Relaxed structures from a DFT study of an interstitial O2 molecule in amorphous In-Ga-Zn oxide (In:Ga:Zn = 1:1:2)

They can include metastable forms and reference structures, such as a clean host or a free molecule. Learned potentials proposed many of the starting structures, and made any amorphous part.

A periodic cell (Ga18In18O92Zn36, net moment 2 μB), relaxed in r2SCAN:
164
Lattice="12.801 0 0 0 12.801 0 0 0 12.801" pbc="T T T"
O 1.93 3.674 0.13
O 10.504 6.335 0.066
In 4.091 8.621 0.069
Zn 1.401 7.335 0.24
O 3.536 0.551 0.359
O 8.678 11.612 0.443
O 8.781 2.109 0.482
Zn 3.463 4.8 0.556
O 10.281 8.986 0.58
O 5.446 10.277 0.634
O 6.084 2.472 0.687
O 2.175 9.232 0.763
Zn 0.506 2.623 0.912
O 7.528 4.985 0.922
O 11.031 0.332 1.214
Zn 11.718 5.32 1.165
O 0.155 11.081 1.333
Zn 5.112 0.983 1.391
Ga 7.6 3.222 1.482
O 11.724 3.514 1.466
O 0.378 6.504 1.565
Zn 9.549 7.44 1.603
O 7.628 7.809 1.691
Zn 11.32 10.016 1.731
Ga 2.582 0.576 1.941
O 0.843 1.014 1.936
O 4.804 7.889 1.921
In 10.336 2.109 1.977
O 4.648 4.744 2.119
Zn 6.315 9.593 2.209
In 6.223 6.21 2.262
Zn 8.893 11.698 2.319
Ga 12.324 12.584 2.519
O 2.97 11.656 2.553
O 3.682 1.839 2.703
In 1.568 10.103 2.703
O 8.896 3.326 2.827
O 10.651 6.408 2.865
O 5.66 12.675 2.91
Ga 12.403 7.111 3.107
O 12.445 8.97 3.062
O 7.8 10.353 3.177
O 10.72 11.369 3.17
Ga 4.422 3.353 3.316
O 8.428 0.484 3.464
Ga 4.197 8.319 3.638
O 11.428 1.211 3.685
Ga 4.369 11.606 3.776
O 6.167 2.72 3.898
O 7.584 5.56 3.892
O 5.121 9.913 3.876
Ga 6.697 0.892 4.042
In 9.67 4.87 4.028
O 2.444 8.674 4
O 0.499 11.655 4.009
O 5.112 6.856 4.262
O 11.62 4.002 4.592
O 0.36 6.5 4.63
In 11.834 10.223 4.719
In 10.024 0.114 4.783
O 3.511 4.034 4.801
Ga 8.167 9.814 4.799
Ga 12.316 2.338 4.859
O 9.943 9.21 4.878
O 1.272 1.809 5.049
Zn 7.014 3.986 5.122
Zn 6.782 6.735 5.208
O 3.429 12.143 5.27
Zn 1.562 12.628 5.386
Zn 4.268 5.622 5.592
O 6.154 0.246 5.717
O 8.815 3.728 5.803
O 10.158 6.207 5.789
In 1.522 7.777 5.764
O 7.704 8.258 5.815
Ga 2.406 3.017 5.883
In 12.267 5.309 6.108
Ga 9.599 7.876 6.065
O 10.993 11.592 6.098
O 0.142 9.254 6.183
O 8.908 0.686 6.408
O 6.102 5.338 6.439
O 11.53 1.756 6.452
O 3.243 6.939 6.494
O 7.946 10.728 6.489
Zn 4.338 0.338 6.591
Zn 9.704 2.382 6.948
O 1.149 3.983 6.889
Ga 7.441 12.546 6.895
O 3.598 2.163 6.982
O 6.604 2.54 7.245
Zn 9.364 5.004 7.154
Zn 9.851 10.543 7.31
Zn 6.831 9.326 7.4
O 0.968 12.286 7.398
Zn 11.818 0.027 7.47
O 0.363 6.681 7.467
Zn 0.859 10.399 7.544
O 11.149 4.372 7.714
O 10.057 8.579 7.705
Zn 12.569 2.881 7.912
Zn 3.72 7.899 8.03
O 6.399 3.207 8.241
Zn 6.558 6.023 8.204
Zn 11.924 7.93 8.224
O 2.43 9.467 8.245
O 5.113 9.376 8.303
Zn 1.514 5.242 8.488
O 4.335 12.741 8.482
O 8.396 5.481 8.691
O 7.287 7.978 8.706
O 7.404 12.499 8.704
O 10.488 11.649 8.771
O 9.432 2.174 8.893
O 12.338 1.236 9.021
In 3.768 2.214 9.009
O 12.642 9.552 9.095
In 3.743 10.829 9.249
Zn 9.139 0.227 9.338
Zn 1.108 0.082 9.381
O 2.496 6.737 9.374
Zn 8.522 3.714 9.609
Zn 11.397 5.133 9.568
O 5.203 6.346 9.592
In 9.118 7.563 9.567
O 0.192 4.036 9.652
O 2.933 4.118 9.672
O 11.123 6.973 9.847
Zn 5.965 0.201 9.878
In 1.647 8.518 10.006
Ga 11.301 10.497 9.976
In 5.77 8.475 10.16
O 2.348 1.336 10.253
O 5.288 1.972 10.378
In 11.08 2.244 10.417
Ga 3.622 5.693 10.556
O 10.054 9.298 10.644
O 1.96 11.446 10.588
O 10.185 4.101 10.785
O 3.651 9.062 10.762
O 4.86 11.62 10.864
In 1.461 3.096 11.024
O 9.904 0.568 11.145
O 7.333 4.003 11.105
Zn 6.322 5.778 11.29
O 8.149 6.823 11.312
O 7.25 9.741 11.357
O 12.045 11.316 11.42
Zn 3.291 12.77 11.429
O 6.923 0.085 11.742
Ga 5.824 3.057 11.736
O 0.369 8.429 11.683
O 4.741 4.579 11.785
Zn 11.213 7.873 11.771
O 12.597 1.896 11.852
O 5.668 7.498 12.035
Ga 6.24 11.183 12.074
In 8.991 5.088 12.192
O 2.961 6.482 12.244
Zn 9.174 10.129 12.158
Zn 11.667 0.172 12.254
In 0.964 10.481 12.268
Ga 8.563 0.487 12.437
Zn 7.391 8.153 12.63

A periodic cell (Ga18In18O92Zn36, net moment 2 μB), relaxed in HSE06:
164
Lattice="12.801 0 0 0 12.801 0 0 0 12.801" pbc="T T T"
O 1.932 3.662 0.113
O 10.497 6.324 0.06
In 4.101 8.634 0.069
Zn 1.413 7.339 0.239
O 3.542 0.528 0.378
O 8.802 2.086 0.488
Zn 3.466 4.789 0.545
O 8.71 11.614 0.456
O 10.28 8.979 0.583
O 5.465 10.26 0.628
O 6.111 2.463 0.677
O 2.185 9.24 0.75
Zn 0.513 2.619 0.909
O 7.549 4.976 0.915
O 11.055 0.345 1.217
Zn 11.719 5.326 1.166
O 0.159 11.073 1.324
Zn 5.106 1.007 1.408
Ga 7.629 3.216 1.458
O 11.738 3.518 1.47
O 0.371 6.52 1.559
Zn 9.543 7.428 1.595
O 7.615 7.787 1.682
Zn 11.315 10.022 1.734
Ga 2.586 0.573 1.948
O 0.851 1.011 1.938
O 4.8 7.873 1.905
In 10.361 2.118 1.966
O 4.655 4.735 2.123
Zn 6.307 9.575 2.22
In 6.223 6.196 2.253
Zn 8.861 11.692 2.339
Ga 12.329 12.586 2.518
O 2.952 11.656 2.572
O 3.672 1.858 2.694
In 1.56 10.101 2.688
O 8.913 3.319 2.816
O 10.649 6.399 2.862
O 5.636 12.684 2.936
Ga 12.394 7.116 3.1
O 12.436 8.973 3.066
O 7.795 10.324 3.194
O 10.711 11.373 3.169
Ga 4.419 3.356 3.331
O 8.402 0.459 3.5
Ga 4.185 8.307 3.614
O 11.42 1.217 3.689
Ga 4.354 11.599 3.785
O 6.149 2.711 3.929
O 7.594 5.561 3.874
O 5.093 9.904 3.864
In 9.676 4.861 4.025
O 2.432 8.66 3.957
O 0.492 11.659 3.996
Ga 6.677 0.888 4.067
O 5.113 6.857 4.239
O 11.618 4.004 4.603
O 0.345 6.5 4.621
In 11.838 10.236 4.711
In 10.024 0.116 4.774
O 3.515 4.031 4.822
Ga 8.178 9.812 4.815
Ga 12.312 2.34 4.862
O 9.952 9.224 4.907
O 1.267 1.817 5.059
Zn 7.026 4.002 5.101
Zn 6.784 6.742 5.181
O 3.425 12.142 5.281
Zn 1.559 12.63 5.383
Zn 4.268 5.642 5.588
O 6.153 0.252 5.747
In 1.509 7.779 5.726
O 8.816 3.731 5.801
O 10.158 6.213 5.775
O 7.713 8.254 5.816
Ga 2.403 3.017 5.897
In 12.269 5.312 6.104
Ga 9.604 7.876 6.069
O 0.185 9.285 6.144
O 10.996 11.601 6.081
O 8.918 0.675 6.404
O 6.105 5.362 6.428
O 11.533 1.764 6.453
O 3.238 6.988 6.455
O 7.946 10.724 6.496
Zn 4.329 0.33 6.614
Zn 9.703 2.376 6.94
O 1.147 3.993 6.885
Ga 7.454 12.542 6.897
O 3.572 2.156 7.013
Zn 9.377 5.011 7.141
O 6.549 2.551 7.268
Zn 9.871 10.541 7.296
O 0.354 6.691 7.446
Zn 6.833 9.324 7.409
O 0.957 12.28 7.413
Zn 11.823 0.038 7.467
Zn 0.865 10.388 7.552
O 11.155 4.388 7.713
O 10.059 8.571 7.707
Zn 12.562 2.897 7.915
Zn 3.696 7.928 8.007
O 6.33 3.234 8.221
Zn 6.568 6.034 8.197
Zn 11.918 7.911 8.252
O 5.115 9.373 8.318
O 2.437 9.491 8.282
Zn 1.504 5.253 8.49
O 4.317 12.728 8.504
O 8.402 5.481 8.678
O 7.292 7.983 8.719
O 7.409 12.514 8.7
O 10.501 11.641 8.767
O 9.436 2.179 8.892
O 12.337 1.258 9.027
In 3.754 2.216 9.033
O 12.647 9.536 9.099
Zn 9.149 0.224 9.331
In 3.75 10.828 9.276
Zn 1.113 0.091 9.38
O 2.503 6.747 9.363
Zn 8.541 3.727 9.612
Zn 11.388 5.123 9.578
O 5.209 6.336 9.593
In 9.114 7.573 9.574
O 0.206 4.066 9.655
O 2.934 4.119 9.68
Zn 5.966 0.197 9.884
O 11.101 6.964 9.856
In 1.667 8.517 10.017
Ga 11.311 10.491 9.973
In 5.763 8.459 10.156
O 2.338 1.348 10.265
O 5.286 1.973 10.378
In 11.069 2.233 10.419
Ga 3.622 5.692 10.55
O 10.059 9.301 10.64
O 1.967 11.45 10.616
O 10.191 4.087 10.801
O 3.658 9.061 10.772
O 4.865 11.619 10.874
In 1.446 3.106 11.019
O 9.908 0.565 11.143
O 7.341 3.998 11.104
Zn 6.317 5.769 11.277
O 8.144 6.817 11.302
O 7.253 9.727 11.361
O 12.053 11.313 11.412
Zn 3.293 12.779 11.439
O 6.946 0.056 11.74
Ga 5.832 3.055 11.732
O 0.383 8.434 11.674
O 12.586 1.906 11.84
O 4.749 4.571 11.781
Zn 11.213 7.875 11.775
O 5.652 7.496 12.018
Ga 6.246 11.168 12.067
In 8.988 5.098 12.177
O 2.954 6.465 12.227
Zn 9.177 10.123 12.162
Zn 11.672 0.17 12.251
In 0.962 10.478 12.264
Ga 8.576 0.472 12.439
Zn 7.369 8.135 12.624

A periodic cell (Ga18In18O92Zn36, charge -1, net moment 1 μB), relaxed in r2SCAN:
164
Lattice="12.801 0 0 0 12.801 0 0 0 12.801" pbc="T T T"
O 10.489 6.311 0.036
O 1.959 3.655 0.089
In 4.111 8.648 0.057
Zn 1.401 7.365 0.221
O 3.559 0.461 0.357
O 8.795 2.114 0.487
Zn 3.465 4.809 0.532
O 8.734 11.612 0.462
O 10.289 8.964 0.583
O 5.445 10.301 0.649
O 6.084 2.458 0.737
O 2.192 9.244 0.751
Zn 0.532 2.614 0.873
O 7.543 4.963 0.935
Zn 11.716 5.325 1.139
O 11.061 0.35 1.19
O 0.171 11.083 1.308
Zn 5.117 0.945 1.395
O 11.761 3.519 1.445
Ga 7.604 3.205 1.51
O 0.374 6.518 1.539
Zn 9.545 7.415 1.582
O 7.626 7.791 1.687
Zn 11.333 10.024 1.698
Ga 2.586 0.551 1.916
O 0.853 1.01 1.913
O 4.811 7.89 1.907
In 10.366 2.125 1.958
O 4.636 4.751 2.108
Zn 6.317 9.576 2.201
In 6.231 6.199 2.266
Zn 8.887 11.69 2.338
Ga 12.329 12.583 2.504
O 2.964 11.644 2.567
O 3.677 1.827 2.678
In 1.56 10.095 2.691
O 8.916 3.307 2.839
O 10.648 6.393 2.849
O 5.659 12.666 2.942
O 12.441 8.969 3.048
Ga 12.393 7.11 3.087
O 10.727 11.372 3.148
O 7.795 10.334 3.171
Ga 4.416 3.342 3.285
O 8.416 0.469 3.483
Ga 4.197 8.315 3.623
O 11.423 1.209 3.666
Ga 4.363 11.591 3.784
O 6.17 2.723 3.859
O 7.581 5.565 3.895
O 5.121 9.903 3.88
In 9.648 4.87 4.034
O 2.44 8.657 3.978
O 0.495 11.654 3.994
Ga 6.692 0.9 4.06
O 5.113 6.858 4.251
O 11.602 4.002 4.575
O 0.341 6.495 4.613
In 11.818 10.226 4.703
In 10.024 0.132 4.792
Ga 12.305 2.34 4.841
O 3.483 4.017 4.764
Ga 8.152 9.816 4.802
O 9.931 9.205 4.862
O 1.256 1.804 5.003
Zn 6.991 3.956 5.132
Zn 6.772 6.725 5.235
O 3.433 12.127 5.279
Zn 1.564 12.628 5.374
Zn 4.23 5.613 5.538
In 1.509 7.77 5.746
O 6.158 0.347 5.765
O 8.791 3.724 5.808
O 10.135 6.204 5.789
O 7.692 8.261 5.824
Ga 2.38 3.006 5.857
In 12.239 5.309 6.096
Ga 9.585 7.88 6.062
O 10.983 11.591 6.088
O 0.153 9.265 6.152
O 8.914 0.702 6.417
O 11.526 1.749 6.429
O 6.052 5.276 6.357
O 3.226 6.926 6.477
O 7.939 10.763 6.463
Zn 4.324 0.342 6.603
O 1.127 3.993 6.855
Ga 7.439 12.592 6.924
O 3.498 2.108 6.97
Zn 9.704 2.399 6.956
Zn 9.313 5.014 7.163
Zn 9.838 10.544 7.31
O 0.347 6.681 7.445
Zn 6.842 9.376 7.417
O 0.97 12.284 7.361
Zn 11.824 0.026 7.466
Zn 0.865 10.4 7.526
O 11.114 4.362 7.69
O 10.076 8.583 7.686
Zn 12.571 2.88 7.893
Zn 3.722 7.924 7.99
Zn 6.379 5.581 8.24
Zn 11.913 7.923 8.221
O 2.437 9.49 8.233
O 5.096 9.373 8.279
O 6.806 2.733 8.374
O 5.76 3.545 8.511
Zn 1.51 5.26 8.466
O 4.405 12.743 8.483
O 8.305 5.474 8.678
O 7.449 12.437 8.727
O 7.366 8.191 8.796
O 10.52 11.631 8.765
O 9.52 2.116 8.893
O 12.372 1.238 8.998
In 3.888 2.316 8.972
O 12.653 9.54 9.076
Zn 1.165 0.104 9.336
Zn 9.178 0.201 9.345
O 2.493 6.766 9.348
In 3.761 10.846 9.26
Zn 8.429 3.611 9.535
Zn 11.358 5.111 9.546
O 0.184 4.054 9.624
O 5.199 6.365 9.58
In 9.103 7.534 9.569
O 2.933 4.171 9.651
O 11.106 6.955 9.83
Zn 6.016 0.22 9.868
In 1.654 8.54 9.991
Ga 11.327 10.485 9.98
O 2.377 1.401 10.144
In 5.789 8.476 10.138
In 11.099 2.24 10.397
Ga 3.615 5.728 10.544
O 5.081 1.8 10.636
O 2.018 11.507 10.562
O 10.147 4.075 10.738
O 10.089 9.288 10.658
O 3.652 9.072 10.761
O 4.92 11.607 10.849
In 1.481 3.109 10.97
O 7.314 3.937 11.113
O 9.941 0.556 11.155
Zn 3.468 0.183 11.322
Zn 6.321 5.758 11.275
O 8.132 6.777 11.314
O 7.285 9.738 11.424
O 12.098 11.325 11.396
O 0.379 8.459 11.672
O 6.974 0.077 11.75
O 12.625 1.904 11.823
Ga 5.802 3.026 11.777
O 4.75 4.58 11.774
Zn 11.221 7.872 11.764
O 5.661 7.501 12.013
Ga 6.263 11.186 12.083
Zn 11.703 0.172 12.234
In 8.977 5.031 12.166
O 2.952 6.485 12.229
Zn 9.18 10.115 12.162
In 1.042 10.536 12.237
Ga 8.609 0.479 12.45
Zn 7.393 8.123 12.624

A periodic cell (Ga18In18O92Zn36, charge -1, net moment 1 μB), relaxed in HSE06:
164
Lattice="12.801 0 0 0 12.801 0 0 0 12.801" pbc="T T T"
O 10.485 6.301 0.029
O 1.956 3.646 0.074
In 4.122 8.671 0.057
Zn 1.415 7.369 0.22
O 3.568 0.459 0.369
O 8.82 2.095 0.485
Zn 3.466 4.796 0.524
O 8.764 11.617 0.474
O 10.287 8.958 0.588
O 5.463 10.29 0.645
O 6.114 2.453 0.728
O 2.202 9.255 0.737
Zn 0.535 2.61 0.869
O 7.565 4.961 0.922
Zn 11.718 5.329 1.14
O 11.083 0.363 1.193
O 0.174 11.076 1.3
Zn 5.114 0.971 1.413
O 11.771 3.522 1.448
Ga 7.64 3.204 1.475
O 0.363 6.538 1.533
Zn 9.538 7.402 1.574
O 7.613 7.769 1.682
Zn 11.326 10.031 1.704
Ga 2.592 0.553 1.919
O 0.862 1.007 1.913
In 10.388 2.132 1.949
O 4.806 7.879 1.891
O 4.645 4.741 2.115
Zn 6.308 9.563 2.214
In 6.229 6.185 2.263
Zn 8.857 11.686 2.356
Ga 12.336 12.586 2.502
O 2.949 11.648 2.578
O 3.669 1.846 2.669
In 1.553 10.098 2.676
O 8.928 3.3 2.824
O 10.642 6.383 2.847
O 5.637 12.677 2.965
Ga 12.379 7.117 3.079
O 12.431 8.974 3.052
O 10.719 11.377 3.148
O 7.79 10.311 3.188
Ga 4.413 3.344 3.307
O 8.392 0.448 3.516
Ga 4.183 8.307 3.599
O 11.415 1.215 3.671
Ga 4.347 11.59 3.79
O 6.142 2.712 3.913
O 7.581 5.555 3.885
O 2.426 8.647 3.935
O 5.091 9.898 3.867
In 9.644 4.859 4.033
O 0.489 11.658 3.981
Ga 6.673 0.896 4.087
O 5.113 6.862 4.229
O 11.595 4.003 4.586
O 0.323 6.497 4.601
In 11.822 10.24 4.695
In 10.023 0.131 4.781
Ga 12.299 2.343 4.845
O 3.479 4.018 4.782
Ga 8.164 9.814 4.818
O 9.94 9.218 4.887
O 1.248 1.813 5.016
Zn 6.988 3.964 5.144
Zn 6.771 6.73 5.21
O 3.429 12.133 5.286
Zn 1.56 12.631 5.373
Zn 4.225 5.634 5.532
In 1.491 7.773 5.704
O 6.158 0.34 5.791
O 8.792 3.726 5.809
O 10.131 6.209 5.776
O 7.7 8.255 5.822
Ga 2.375 3.007 5.872
In 12.239 5.311 6.09
Ga 9.589 7.88 6.064
O 0.192 9.296 6.115
O 10.988 11.6 6.072
O 8.924 0.686 6.412
O 11.526 1.758 6.431
O 6.045 5.302 6.352
O 3.217 6.977 6.434
O 7.94 10.756 6.471
Zn 4.32 0.341 6.623
Zn 9.699 2.388 6.949
O 1.123 4.002 6.852
Ga 7.451 12.585 6.926
O 3.476 2.106 6.999
Zn 9.327 5.02 7.153
Zn 9.859 10.543 7.297
O 0.337 6.691 7.423
Zn 6.844 9.367 7.426
O 0.961 12.279 7.374
Zn 11.83 0.038 7.464
Zn 0.87 10.389 7.533
O 11.122 4.38 7.689
O 10.077 8.577 7.685
Zn 12.563 2.898 7.897
Zn 3.695 7.953 7.964
Zn 6.382 5.572 8.236
Zn 11.906 7.906 8.245
O 5.096 9.363 8.291
O 2.443 9.514 8.269
O 6.781 2.725 8.373
O 5.759 3.527 8.487
Zn 1.496 5.272 8.469
O 4.388 12.722 8.5
O 8.307 5.467 8.668
O 7.455 12.447 8.725
O 7.37 8.199 8.814
O 10.535 11.625 8.761
O 9.523 2.12 8.893
O 12.373 1.26 9.003
In 3.878 2.328 8.99
O 12.659 9.524 9.079
Zn 1.178 0.12 9.331
Zn 9.188 0.197 9.338
O 2.5 6.775 9.335
In 3.768 10.841 9.285
Zn 8.437 3.618 9.535
O 0.197 4.083 9.629
Zn 11.349 5.101 9.557
O 5.206 6.347 9.587
In 9.099 7.549 9.579
O 2.932 4.173 9.659
O 11.082 6.947 9.837
Zn 6.01 0.208 9.868
In 1.671 8.536 10
Ga 11.34 10.48 9.976
In 5.779 8.453 10.13
O 2.378 1.415 10.156
In 11.088 2.228 10.399
Ga 3.613 5.726 10.541
O 5.093 1.807 10.625
O 2.028 11.514 10.589
O 10.099 9.292 10.657
O 10.152 4.06 10.751
O 3.656 9.069 10.769
O 4.926 11.601 10.86
In 1.468 3.116 10.966
O 7.319 3.935 11.114
O 9.945 0.551 11.151
Zn 3.464 0.179 11.335
Zn 6.315 5.75 11.274
O 8.126 6.775 11.307
O 7.295 9.728 11.436
O 12.11 11.325 11.388
O 6.994 0.055 11.749
O 0.394 8.463 11.663
O 12.615 1.914 11.81
Ga 5.81 3.023 11.774
O 4.755 4.569 11.776
Zn 11.221 7.877 11.77
O 5.644 7.504 11.997
In 8.978 5.045 12.145
Ga 6.273 11.174 12.076
Zn 11.708 0.171 12.231
O 2.943 6.465 12.213
Zn 9.183 10.111 12.169
In 1.041 10.533 12.233
Ga 8.62 0.467 12.45
Zn 7.37 8.109 12.621

A periodic cell (Ga18In18O92Zn36, charge -2), relaxed in r2SCAN:
164
Lattice="12.801 0 0 0 12.801 0 0 0 12.801" pbc="T T T"
O 1.996 3.611 0.056
O 10.521 6.289 0.053
In 4.134 8.571 0.06
Zn 1.416 7.327 0.225
O 3.542 0.406 0.352
O 8.815 2.074 0.513
O 8.839 11.577 0.459
Zn 3.487 4.764 0.556
O 10.325 8.924 0.6
O 5.448 10.221 0.668
O 6.098 2.436 0.785
Zn 0.561 2.542 0.828
O 2.223 9.199 0.764
O 7.562 4.918 0.924
O 11.108 0.333 1.204
Zn 11.726 5.279 1.164
Zn 5.131 0.883 1.35
O 0.206 11.053 1.316
O 11.788 3.462 1.389
Ga 7.638 3.168 1.536
O 0.392 6.479 1.543
Zn 9.558 7.392 1.61
O 7.639 7.778 1.647
Zn 11.365 9.993 1.706
Ga 2.603 0.519 1.935
O 4.823 7.79 1.921
O 0.876 0.996 1.977
In 10.397 2.094 1.983
O 4.667 4.714 2.131
Zn 6.373 9.513 2.202
In 6.279 6.158 2.273
Zn 8.912 11.613 2.338
Ga 12.345 12.553 2.53
O 2.976 11.602 2.568
O 3.725 1.786 2.664
In 1.575 10.056 2.71
O 8.948 3.278 2.849
O 10.664 6.343 2.852
O 5.678 12.598 2.885
Ga 12.394 7.073 3.086
O 12.476 8.932 3.062
O 10.754 11.33 3.144
O 7.835 10.266 3.183
Ga 4.486 3.286 3.3
O 8.427 0.424 3.432
Ga 4.229 8.273 3.624
O 11.406 1.152 3.714
O 7.628 5.658 3.829
O 5.142 9.862 3.846
Ga 4.391 11.547 3.768
O 6.21 2.668 3.921
Ga 6.7 0.823 4.017
O 2.476 8.622 4.018
O 0.51 11.61 4.005
In 9.582 4.855 4.071
O 5.089 6.858 4.373
O 11.599 3.955 4.571
O 0.369 6.432 4.592
In 11.805 10.204 4.719
In 9.949 0.083 4.812
Ga 12.325 2.301 4.837
O 3.508 3.951 4.758
O 9.961 9.139 4.825
Ga 8.166 9.772 4.839
O 1.282 1.769 4.987
Zn 6.807 6.591 5.281
O 3.455 12.088 5.26
Zn 1.587 12.588 5.371
Zn 4.226 5.553 5.539
Zn 6.881 3.585 5.566
O 6.182 0.223 5.692
In 1.499 7.729 5.723
O 8.808 3.771 5.832
O 10.184 6.193 5.805
O 7.717 8.166 5.831
Ga 2.409 2.947 5.854
In 12.239 5.265 6.085
Ga 9.6 7.866 6.074
O 0.182 9.25 6.137
O 10.968 11.593 6.096
O 8.937 0.85 6.406
O 6.007 5.182 6.389
O 7.998 10.707 6.444
O 11.647 1.768 6.484
Zn 4.361 0.296 6.582
O 3.079 6.67 6.632
O 1.194 3.99 6.86
O 3.491 2.045 6.992
Zn 9.858 2.49 6.961
Ga 7.285 0.589 7.106
O 6.486 2.384 7.201
Zn 9.334 5.056 7.192
Zn 9.734 10.581 7.329
O 1.01 12.246 7.333
O 0.361 6.67 7.412
Zn 6.897 9.429 7.409
Zn 11.856 12.79 7.449
Zn 0.888 10.371 7.52
O 11.14 4.342 7.689
O 10.114 8.558 7.696
Zn 12.668 2.84 7.931
Zn 3.744 7.92 7.92
Zn 1.879 5.431 8.102
Zn 11.928 7.895 8.218
O 5.115 9.297 8.234
O 2.475 9.471 8.212
Zn 6.333 5.2 8.281
O 6.204 3.082 8.483
O 4.504 12.693 8.465
O 8.284 5.415 8.699
O 7.443 8.314 8.848
O 10.517 11.58 8.785
O 7.485 12.671 8.756
O 9.552 2.153 8.893
In 4.067 2.322 8.944
O 12.379 1.116 9.008
O 12.694 9.507 9.075
In 3.825 10.819 9.243
Zn 1.207 0.074 9.323
Zn 9.276 0.226 9.343
O 2.577 6.779 9.364
Zn 8.442 3.566 9.579
O 2.966 4.162 9.57
Zn 11.409 5.071 9.552
O 5.269 6.214 9.579
In 9.131 7.497 9.557
O 0.02 3.769 9.74
O 11.141 6.907 9.826
Zn 6.06 0.201 9.974
In 1.701 8.541 9.991
Ga 11.352 10.437 9.975
O 2.469 1.374 10.054
In 5.806 8.382 10.096
In 11.207 2.257 10.417
Ga 3.645 5.678 10.55
O 2.052 11.463 10.55
O 5.071 1.759 10.721
O 10.134 9.228 10.67
O 10.154 4.054 10.765
O 3.71 9.044 10.752
In 1.564 3.045 10.928
O 4.949 11.576 10.863
O 7.315 3.889 11.13
O 9.975 0.573 11.171
Zn 3.484 0.176 11.305
Zn 6.36 5.702 11.281
O 8.165 6.736 11.306
O 7.322 9.721 11.45
O 12.108 11.258 11.413
O 0.42 8.424 11.668
O 12.735 1.772 11.832
Ga 5.821 2.993 11.83
O 4.751 4.533 11.79
Zn 11.251 7.832 11.774
O 6.963 0.038 11.877
O 5.685 7.45 11.985
Ga 6.266 11.123 12.115
Zn 11.716 0.117 12.235
In 9.014 5.006 12.187
O 2.981 6.453 12.238
Zn 9.22 10.068 12.163
In 1.072 10.509 12.248
Ga 8.647 0.443 12.47
Zn 7.423 8.091 12.589
